Relaxed surfaces of CrNb5O6 (P4/mmm)

Miller indices refer to the conventional cell with roughly a = 4.2 Å, c = 8.3 Å. A slab's termination, or an adsorbate's site, needn't be the most stable one. Unless it was free, the lattice is the bulk crystal's, which may come from another functional.

A (100) slab (6 Cr, 30 Nb and 36 O atoms), relaxed in r2SCAN with the first 24 atoms held:
72
Lattice="4.1803 0 0 0 16.6986 0 0 0 25.2307" pbc="T T F"
Cr 0 0 11.57
O 2.09 0 11.57
Nb 2.09 2.047 11.57
Nb 0 4.175 11.57
O 2.09 4.175 11.57
Nb 2.09 6.302 11.57
Cr 0 8.349 11.57
O 2.09 8.349 11.57
Nb 2.09 10.396 11.57
Nb 0 12.524 11.57
O 2.09 12.524 11.57
Nb 2.09 14.652 11.57
O 0 0 13.66
Nb 0 2.047 13.66
O 2.09 2.07 13.66
O 0 4.175 13.66
Nb 0 6.302 13.66
O 2.09 6.279 13.66
O 0 8.349 13.66
Nb 0 10.396 13.66
O 2.09 10.42 13.66
O 0 12.524 13.66
O 2.09 14.628 13.66
Nb 0 14.652 13.66
O 2.09 0 7.045
O 2.09 4.175 7.005
O 2.09 8.349 7.045
O 2.09 12.524 7.005
Cr 0 0 7.204
Cr 0 8.349 7.204
Nb 2.09 2.058 7.426
Nb 0 4.175 7.433
Nb 2.09 6.291 7.426
Nb 2.09 10.407 7.426
Nb 0 12.524 7.433
Nb 2.09 14.641 7.426
Nb 0 2.009 9.373
O 2.09 2.048 9.446
Nb 0 6.341 9.373
O 2.09 6.301 9.446
Nb 0 10.358 9.373
O 2.09 10.397 9.446
Nb 0 14.69 9.373
O 2.09 14.65 9.446
O 0 4.175 9.451
O 0 12.524 9.451
O 0 0 9.586
O 0 8.349 9.586
O 2.09 0 15.695
O 2.09 4.175 15.684
O 2.09 8.349 15.695
O 2.09 12.524 15.684
Cr 0 0 15.788
Nb 2.09 2.044 15.808
Nb 0 4.175 15.812
Nb 2.09 6.306 15.808
Cr 0 8.349 15.788
Nb 2.09 10.393 15.808
Nb 0 12.524 15.812
Nb 2.09 14.655 15.808
O 0 0 17.737
Nb 0 2.054 17.707
Nb 0 6.295 17.707
O 0 8.349 17.737
Nb 0 10.403 17.707
Nb 0 14.645 17.707
O 2.09 2.067 17.833
O 0 4.175 17.829
O 2.09 6.282 17.833
O 2.09 10.416 17.833
O 0 12.524 17.829
O 2.09 14.632 17.833

A (001) slab (2 Cr, 10 Nb and 12 O atoms, net moment 1 μB), relaxed in r2SCAN with the first 12 atoms held:
24
Lattice="4.1803 0 0 0 4.1803 0 0 0 29.4316" pbc="T T F"
Nb 0 0 11.565
O 2.09 0 11.565
O 0 2.09 11.565
Nb 2.09 0 13.692
Nb 0 2.09 13.692
O 2.09 2.09 13.669
Cr 0 0 15.739
O 2.09 0 15.739
O 0 2.09 15.739
Nb 2.09 0 17.786
Nb 0 2.09 17.786
O 2.09 2.09 17.81
Cr 0 0 7.266
O 2.09 0 7.463
O 0 2.09 7.463
Nb 2.09 0 9.371
Nb 0 2.09 9.371
O 2.09 2.09 9.513
O 2.09 0 19.942
O 0 2.09 19.942
Nb 0 0 19.997
Nb 2.09 0 21.977
Nb 0 2.09 21.977
O 2.09 2.09 22.381

A (201) slab (6 Cr, 30 Nb and 36 O atoms, net moment 0.3 μB), relaxed in r2SCAN with the first 30 atoms held:
72
Lattice="4.1803 0 0 0 17.2139 0 0 0 26.4483" pbc="T T F"
Nb 0 4.591 10.948
O 2.09 4.568 10.942
Nb 2.09 13.198 10.948
O 0 6.577 11.445
Cr 0 15.184 11.445
O 2.09 15.184 11.445
Nb 0 8.562 11.942
O 2.09 8.585 11.948
Nb 2.09 17.169 11.942
Nb 0 2.019 12.459
O 2.09 2.019 12.459
O 0 10.626 12.459
Nb 2.09 4.083 12.976
Nb 0 12.69 12.976
O 2.09 12.668 12.97
Cr 0 6.069 13.473
O 2.09 6.069 13.473
O 0 14.676 13.473
Nb 2.09 8.055 13.97
Nb 0 16.662 13.97
O 2.09 16.684 13.975
O 0 1.512 14.487
Nb 0 10.119 14.487
O 2.09 10.119 14.487
Nb 0 3.576 15.003
O 2.09 3.553 14.998
Nb 2.09 12.183 15.003
O 0 5.561 15.5
Cr 0 14.168 15.5
O 2.09 14.168 15.5
Cr 0 0.091 6.335
O 2.09 0.129 6.369
O 0 7.78 7.584
O 2.09 9.714 7.949
Nb 2.09 1.153 7.966
Nb 0 9.593 8.012
O 2.09 3.234 8.056
O 0 11.721 8.43
Nb 0 3.064 8.474
Nb 2.09 5.106 9.028
O 2.09 13.694 8.972
Nb 0 13.635 9.068
O 2.09 7.066 9.349
Cr 0 7.118 9.357
O 0 15.653 9.527
Nb 0 0.396 9.785
O 2.09 0.447 9.885
Nb 2.09 9.117 9.865
O 0 2.515 10.426
Nb 0 11.168 10.403
O 2.09 11.123 10.515
Nb 0 7.519 15.992
O 2.09 7.527 15.971
Nb 2.09 16.136 16.042
O 0 9.595 16.438
O 2.09 1.037 16.472
Nb 0 1.026 16.56
O 2.09 11.603 17.074
Nb 0 11.664 17.061
Nb 2.09 3.099 17.154
O 0 13.649 17.433
Cr 0 5.089 17.643
O 2.09 5.128 17.665
Nb 0 15.62 17.859
Nb 2.09 7.229 18.006
O 2.09 15.65 18.007
Nb 0 8.955 18.423
O 0 0.417 18.547
Nb 2.09 10.455 18.817
Nb 0 2.334 18.929
O 2.09 2.528 19.131
O 2.09 8.566 19.567
